Relaxed surfaces of Sr2BiF2 (I4/mmm)

Miller indices refer to the conventional cell with roughly a = 4.1 Å, c = 13.9 Å. A slab's termination, or an adsorbate's site, needn't be the most stable one. Unless it was free, the lattice is the bulk crystal's, which may come from another functional.

A (103) slab (5 Bi, 10 F and 10 Sr atoms), relaxed in r2SCAN+rVV10:
25
Lattice="4.0445 0 0 -2.0223 9.3777 0 0 0 29.2786" pbc="T T F"
F 2.022 2.627 7.733
Sr 2.022 0.25 8.399
Bi 2.022 6.717 8.391
Sr 0 3.772 8.541
F 0 1.344 9.193
F 2.022 0.022 10.785
Sr 0 6.973 11.363
Sr 0 1.072 11.674
Bi 2.022 3.922 11.726
F 2.022 8.085 12.29
F 0 6.84 13.837
Bi 2.022 1.528 14.639
Sr 0 4.508 14.561
Sr 2.022 7.926 14.717
F 2.022 5.593 15.442
F 0 4.349 16.989
Sr 0 1.984 17.605
Bi 0 8.512 17.552
Sr 2.022 5.461 17.915
F 2.022 3.034 18.494
F 0 1.712 20.085
Sr 2.022 8.661 20.738
Sr 2.022 2.806 20.88
Bi 0 5.717 20.888
F 2.022 0.429 21.545

A (102) slab (12 Bi, 24 F and 24 Sr atoms), relaxed in r2SCAN+rVV10 with the first 26 atoms held:
60
Lattice="8.089 0 0 0 16.4309 0 0 0 25.9613" pbc="T T F"
F 2.022 1.121 11.22
F 6.067 1.121 11.22
Bi 2.022 5.229 11.22
Bi 6.067 5.229 11.22
F 2.022 9.336 11.22
F 6.067 9.336 11.22
Sr 0 2.342 11.911
Sr 4.045 2.342 11.911
Sr 2.022 15.336 12.29
Sr 6.067 15.336 12.29
F 0 0.125 12.981
F 4.045 0.125 12.981
F 0 8.341 12.981
F 4.045 8.341 12.981
Bi 0 12.449 12.981
Bi 4.045 12.449 12.981
Sr 2.022 9.561 13.671
Sr 6.067 9.561 13.671
Sr 0 6.125 14.051
Sr 4.045 6.125 14.051
Bi 2.022 3.238 14.741
Bi 6.067 3.238 14.741
F 2.022 7.345 14.741
F 6.067 7.345 14.741
F 2.022 15.561 14.741
F 6.067 15.561 14.741
F 2.022 2.853 7.744
F 6.067 2.97 7.665
Sr 0.003 4.103 8.411
Sr 4.041 4.103 8.411
Bi 2.022 6.699 8.387
Sr 2.022 0.693 8.862
Sr 6.067 0.729 8.854
F 4.049 1.946 9.448
F 8.084 1.946 9.448
Bi 4.049 14.388 9.441
Bi 8.085 14.388 9.441
F 4.081 10.376 9.473
F 8.053 10.376 9.473
Sr 2.022 11.54 9.997
Sr 6.067 11.603 10.064
Sr 4.052 8.201 10.538
Sr 8.082 8.201 10.538
Sr 4.052 0.265 15.423
Sr 8.082 0.265 15.423
Sr 6.067 13.294 15.897
Sr 2.022 13.357 15.964
F 4.049 6.52 16.513
F 8.084 6.52 16.513
Bi 4.049 10.509 16.521
Bi 8.085 10.509 16.521
F 4.081 14.522 16.488
F 8.053 14.522 16.488
Sr 6.067 7.737 17.107
Sr 2.022 7.774 17.099
Bi 2.022 1.768 17.575
Sr 0.003 4.363 17.55
Sr 4.041 4.363 17.55
F 2.022 5.613 18.217
F 6.067 5.496 18.296

A (114) slab (12 Bi, 24 F and 24 Sr atoms), relaxed in r2SCAN+rVV10:
60
Lattice="5.7198 0 0 0 18.3142 0 0 0 28.8001" pbc="T T F"
Bi 0 17.833 8.018
Sr 0 14.665 8.674
F 1.527 3.828 8.841
F 4.193 3.828 8.841
F 1.405 12.744 8.782
F 4.315 12.744 8.782
Sr 2.86 5.775 8.92
Sr 2.86 1.825 9.027
Sr 0 10.868 9.132
Bi 2.86 16.719 9.564
Bi 0 7.525 9.793
Sr 0 3.887 10.668
Sr 2.86 13.087 10.731
F 1.44 1.912 11.026
F 4.28 1.912 11.026
F 1.484 11.013 10.999
F 4.236 11.013 10.999
Sr 0 18.242 11.338
Sr 2.86 8.971 11.353
Bi 0 14.697 12.156
Bi 2.86 5.371 12.461
Sr 2.86 2.043 13.031
Sr 0 11.245 12.97
F 1.43 0.09 13.314
F 4.289 0.09 13.314
F 1.441 9.265 13.294
F 4.279 9.265 13.294
Sr 0 7.298 13.487
Sr 2.86 16.382 13.473
Bi 0 3.947 14.203
Bi 2.86 12.806 14.597
Sr 0 0.371 15.327
Sr 2.86 9.455 15.313
F 1.419 7.488 15.506
F 4.301 7.488 15.506
F 1.43 16.663 15.487
F 4.29 16.663 15.487
Sr 2.86 5.508 15.83
Sr 0 14.71 15.769
Bi 0 11.382 16.339
Bi 2.86 2.056 16.644
Sr 0 7.781 17.447
Sr 2.86 16.825 17.462
F 1.376 5.74 17.801
F 4.344 5.74 17.801
F 1.42 14.841 17.774
F 4.3 14.841 17.774
Sr 0 3.666 18.069
Sr 2.86 12.866 18.133
Bi 2.86 9.228 19.007
Bi 0 0.033 19.236
Sr 2.86 5.885 19.668
Sr 0 14.928 19.773
Sr 0 10.977 19.88
F 1.455 4.009 20.019
F 4.265 4.009 20.019
F 1.333 12.925 19.959
F 4.387 12.925 19.959
Sr 2.86 2.088 20.127
Bi 2.86 17.234 20.782
